Relaxed surfaces of Os3Sn4O14 (Cmmm)

Miller indices refer to the conventional cell with roughly a = 45.9 Å, b = 6.5 Å, c = 3.2 Å. A slab's termination, or an adsorbate's site, needn't be the most stable one. Unless it was free, the lattice is the bulk crystal's, which may come from another functional.

A (100) slab (28 O, 6 Os and 8 Sn atoms), relaxed in RPBE:
42
Lattice="3.2404 0 0 0 6.683 0 0 0 37.0617" pbc="T T F"
O 0 0 7.08
Sn 1.62 0 8.269
O 1.62 2.1 8.353
O 1.62 4.583 8.353
Sn 0 3.342 8.664
O 0 0 9.787
O 0 3.342 10.696
Sn 0 0 11.854
O 1.62 1.303 11.99
O 1.62 5.38 11.99
Sn 1.62 3.342 12.057
O 0 3.342 13.368
O 0 0 14.104
Os 1.62 0 15.301
O 1.62 2.053 15.348
O 1.62 4.63 15.348
Os 0 3.342 15.388
O 0 0 16.545
O 0 3.342 17.315
Os 0 0 18.531
O 1.62 1.279 18.531
Os 1.62 3.342 18.531
O 1.62 5.404 18.531
O 0 3.342 19.747
O 0 0 20.516
O 1.62 2.053 21.714
Os 0 3.342 21.674
O 1.62 4.63 21.714
Os 1.62 0 21.761
O 0 0 22.958
O 0 3.342 23.693
Sn 1.62 3.342 25.005
O 1.62 1.303 25.072
O 1.62 5.38 25.072
Sn 0 0 25.207
O 0 3.342 26.365
O 0 0 27.274
Sn 0 3.342 28.398
O 1.62 2.1 28.709
O 1.62 4.583 28.709
Sn 1.62 0 28.793
O 0 0 29.982

A (100) slab with O added as an adsorbate (57 O, 12 Os and 16 Sn atoms), relaxed in RPBE with the first 72 atoms held:
85
Lattice="6.4808 0 0 0 6.683 0 0 0 37.0617" pbc="T T F"
O 0 0 5.83
O 3.24 0 5.83
Sn 1.62 0 7.019
Sn 4.861 0 7.019
O 1.62 2.1 7.103
O 4.861 2.1 7.103
O 1.62 4.583 7.103
O 4.861 4.583 7.103
Sn 0 3.342 7.414
Sn 3.24 3.342 7.414
O 0 0 8.537
O 3.24 0 8.537
O 0 3.342 9.446
O 3.24 3.342 9.446
Sn 0 0 10.604
Sn 3.24 0 10.604
O 1.62 1.303 10.74
O 4.861 1.303 10.74
O 1.62 5.38 10.74
O 4.861 5.38 10.74
Sn 1.62 3.342 10.807
Sn 4.861 3.342 10.807
O 0 3.342 12.118
O 3.24 3.342 12.118
O 0 0 12.854
O 3.24 0 12.854
Os 1.62 0 14.051
Os 4.861 0 14.051
O 1.62 2.053 14.098
O 4.861 2.053 14.098
Os 0 3.342 14.138
Os 3.24 3.342 14.138
O 1.62 4.63 14.098
O 4.861 4.63 14.098
O 0 0 15.295
O 3.24 0 15.295
O 0 3.342 16.065
O 3.24 3.342 16.065
Os 0 0 17.281
Os 3.24 0 17.281
O 1.62 1.279 17.281
O 4.861 1.279 17.281
Os 1.62 3.342 17.281
Os 4.861 3.342 17.281
O 1.62 5.404 17.281
O 4.861 5.404 17.281
O 0 3.342 18.497
O 3.24 3.342 18.497
O 0 0 19.266
O 3.24 0 19.266
Os 0 3.342 20.424
Os 3.24 3.342 20.424
Os 1.62 0 20.511
Os 4.861 0 20.511
O 1.62 2.053 20.464
O 4.861 2.053 20.464
O 1.62 4.63 20.464
O 4.861 4.63 20.464
O 0 0 21.708
O 3.24 0 21.708
O 0 3.342 22.443
O 3.24 3.342 22.443
O 1.62 1.303 23.822
O 4.861 1.303 23.822
Sn 1.62 3.342 23.755
Sn 4.861 3.342 23.755
O 1.62 5.38 23.822
O 4.861 5.38 23.822
Sn 0 0 23.957
Sn 3.24 0 23.957
O 0 3.342 25.115
O 3.24 3.342 25.115
O 3.241 6.373 26
O 0 6.547 26.093
O 1.746 1.984 26.991
O 4.735 1.983 26.988
Sn 3.241 3.377 27.127
Sn 0 3.09 27.284
Sn 1.679 6.638 27.448
Sn 4.803 6.639 27.452
O 1.561 4.507 27.656
O 4.92 4.508 27.658
O 3.238 0.03 28.711
O 0 0.504 28.759
O 6.477 1.941 29.113

A (100) slab (56 O, 12 Os and 16 Sn atoms), relaxed in RPBE with the first 72 atoms held:
84
Lattice="6.4808 0 0 0 6.683 0 0 0 37.0617" pbc="T T F"
O 0 0 5.83
O 3.24 0 5.83
Sn 1.62 0 7.019
Sn 4.861 0 7.019
O 1.62 2.1 7.103
O 4.861 2.1 7.103
O 1.62 4.583 7.103
O 4.861 4.583 7.103
Sn 0 3.342 7.414
Sn 3.24 3.342 7.414
O 0 0 8.537
O 3.24 0 8.537
O 0 3.342 9.446
O 3.24 3.342 9.446
Sn 0 0 10.604
Sn 3.24 0 10.604
O 1.62 1.303 10.74
O 4.861 1.303 10.74
O 1.62 5.38 10.74
O 4.861 5.38 10.74
Sn 1.62 3.342 10.807
Sn 4.861 3.342 10.807
O 0 3.342 12.118
O 3.24 3.342 12.118
O 0 0 12.854
O 3.24 0 12.854
Os 1.62 0 14.051
Os 4.861 0 14.051
O 1.62 2.053 14.098
O 4.861 2.053 14.098
Os 0 3.342 14.138
Os 3.24 3.342 14.138
O 1.62 4.63 14.098
O 4.861 4.63 14.098
O 0 0 15.295
O 3.24 0 15.295
O 0 3.342 16.065
O 3.24 3.342 16.065
Os 0 0 17.281
Os 3.24 0 17.281
O 1.62 1.279 17.281
O 4.861 1.279 17.281
Os 1.62 3.342 17.281
Os 4.861 3.342 17.281
O 1.62 5.404 17.281
O 4.861 5.404 17.281
O 0 3.342 18.497
O 3.24 3.342 18.497
O 0 0 19.266
O 3.24 0 19.266
Os 0 3.342 20.424
Os 3.24 3.342 20.424
Os 1.62 0 20.511
Os 4.861 0 20.511
O 1.62 2.053 20.464
O 4.861 2.053 20.464
O 1.62 4.63 20.464
O 4.861 4.63 20.464
O 0 0 21.708
O 3.24 0 21.708
O 0 3.342 22.443
O 3.24 3.342 22.443
O 1.62 1.303 23.822
O 4.861 1.303 23.822
Sn 1.62 3.342 23.755
Sn 4.861 3.342 23.755
O 1.62 5.38 23.822
O 4.861 5.38 23.822
Sn 0 0 23.957
Sn 3.24 0 23.957
O 0 3.342 25.115
O 3.24 3.342 25.115
O 0 0.017 26.025
O 3.24 0.019 26.024
Sn 0 3.336 27.149
Sn 3.24 3.332 27.148
O 1.622 4.58 27.424
O 4.859 4.58 27.424
O 1.619 2.098 27.495
O 4.862 2.098 27.495
Sn 1.62 6.677 27.542
Sn 4.86 6.677 27.542
O 0 6.645 28.731
O 3.24 6.652 28.731

A (100) slab with Cl added as an adsorbate (1 Cl, 56 O, 12 Os and 16 Sn atoms), relaxed in RPBE with the first 72 atoms held:
85
Lattice="6.4808 0 0 0 6.683 0 0 0 37.0617" pbc="T T F"
O 0 0 5.83
O 3.24 0 5.83
Sn 1.62 0 7.019
Sn 4.861 0 7.019
O 1.62 2.1 7.103
O 4.861 2.1 7.103
O 1.62 4.583 7.103
O 4.861 4.583 7.103
Sn 0 3.342 7.414
Sn 3.24 3.342 7.414
O 0 0 8.537
O 3.24 0 8.537
O 0 3.342 9.446
O 3.24 3.342 9.446
Sn 0 0 10.604
Sn 3.24 0 10.604
O 1.62 1.303 10.74
O 4.861 1.303 10.74
O 1.62 5.38 10.74
O 4.861 5.38 10.74
Sn 1.62 3.342 10.807
Sn 4.861 3.342 10.807
O 0 3.342 12.118
O 3.24 3.342 12.118
O 0 0 12.854
O 3.24 0 12.854
Os 1.62 0 14.051
Os 4.861 0 14.051
O 1.62 2.053 14.098
O 4.861 2.053 14.098
Os 0 3.342 14.138
Os 3.24 3.342 14.138
O 1.62 4.63 14.098
O 4.861 4.63 14.098
O 0 0 15.295
O 3.24 0 15.295
O 0 3.342 16.065
O 3.24 3.342 16.065
Os 0 0 17.281
Os 3.24 0 17.281
O 1.62 1.279 17.281
O 4.861 1.279 17.281
Os 1.62 3.342 17.281
Os 4.861 3.342 17.281
O 1.62 5.404 17.281
O 4.861 5.404 17.281
O 0 3.342 18.497
O 3.24 3.342 18.497
O 0 0 19.266
O 3.24 0 19.266
Os 0 3.342 20.424
Os 3.24 3.342 20.424
Os 1.62 0 20.511
Os 4.861 0 20.511
O 1.62 2.053 20.464
O 4.861 2.053 20.464
O 1.62 4.63 20.464
O 4.861 4.63 20.464
O 0 0 21.708
O 3.24 0 21.708
O 0 3.342 22.443
O 3.24 3.342 22.443
O 1.62 1.303 23.822
O 4.861 1.303 23.822
Sn 1.62 3.342 23.755
Sn 4.861 3.342 23.755
O 1.62 5.38 23.822
O 4.861 5.38 23.822
Sn 0 0 23.957
Sn 3.24 0 23.957
O 0 3.342 25.115
O 3.24 3.342 25.115
O 0 0 25.99
O 3.24 0.001 25.982
Sn 3.24 3.342 27.129
O 1.652 2.075 27.314
O 4.828 2.075 27.314
O 1.653 4.609 27.311
O 4.828 4.609 27.311
Sn 0 3.342 27.445
Sn 1.629 0 27.483
Sn 4.852 0 27.483
O 3.24 0 28.695
O 0 6.682 28.68
Cl 0 3.346 29.851

A (100) slab with Cl added as an adsorbate (1 Cl, 56 O, 12 Os and 16 Sn atoms), relaxed in RPBE with the first 72 atoms held:
85
Lattice="6.4808 0 0 0 6.683 0 0 0 37.0617" pbc="T T F"
O 0 0 5.83
O 3.24 0 5.83
Sn 1.62 0 7.019
Sn 4.861 0 7.019
O 1.62 2.1 7.103
O 4.861 2.1 7.103
O 1.62 4.583 7.103
O 4.861 4.583 7.103
Sn 0 3.342 7.414
Sn 3.24 3.342 7.414
O 0 0 8.537
O 3.24 0 8.537
O 0 3.342 9.446
O 3.24 3.342 9.446
Sn 0 0 10.604
Sn 3.24 0 10.604
O 1.62 1.303 10.74
O 4.861 1.303 10.74
O 1.62 5.38 10.74
O 4.861 5.38 10.74
Sn 1.62 3.342 10.807
Sn 4.861 3.342 10.807
O 0 3.342 12.118
O 3.24 3.342 12.118
O 0 0 12.854
O 3.24 0 12.854
Os 1.62 0 14.051
Os 4.861 0 14.051
O 1.62 2.053 14.098
O 4.861 2.053 14.098
Os 0 3.342 14.138
Os 3.24 3.342 14.138
O 1.62 4.63 14.098
O 4.861 4.63 14.098
O 0 0 15.295
O 3.24 0 15.295
O 0 3.342 16.065
O 3.24 3.342 16.065
Os 0 0 17.281
Os 3.24 0 17.281
O 1.62 1.279 17.281
O 4.861 1.279 17.281
Os 1.62 3.342 17.281
Os 4.861 3.342 17.281
O 1.62 5.404 17.281
O 4.861 5.404 17.281
O 0 3.342 18.497
O 3.24 3.342 18.497
O 0 0 19.266
O 3.24 0 19.266
Os 0 3.342 20.424
Os 3.24 3.342 20.424
Os 1.62 0 20.511
Os 4.861 0 20.511
O 1.62 2.053 20.464
O 4.861 2.053 20.464
O 1.62 4.63 20.464
O 4.861 4.63 20.464
O 0 0 21.708
O 3.24 0 21.708
O 0 3.342 22.443
O 3.24 3.342 22.443
O 1.62 1.303 23.822
O 4.861 1.303 23.822
Sn 1.62 3.342 23.755
Sn 4.861 3.342 23.755
O 1.62 5.38 23.822
O 4.861 5.38 23.822
Sn 0 0 23.957
Sn 3.24 0 23.957
O 0 3.342 25.115
O 3.24 3.342 25.115
O 3.292 -0.001 25.976
O 6.429 -0.001 25.976
O 1.62 2.023 26.967
O 1.62 4.659 26.968
Sn 0.045 3.341 27.259
Sn 3.196 3.341 27.259
Sn 1.62 6.682 27.426
Sn 4.861 0 27.492
O 4.861 2.099 27.465
O 4.861 4.583 27.466
O 0.027 6.682 28.664
O 3.214 6.682 28.664
Cl 1.62 3.339 29.553
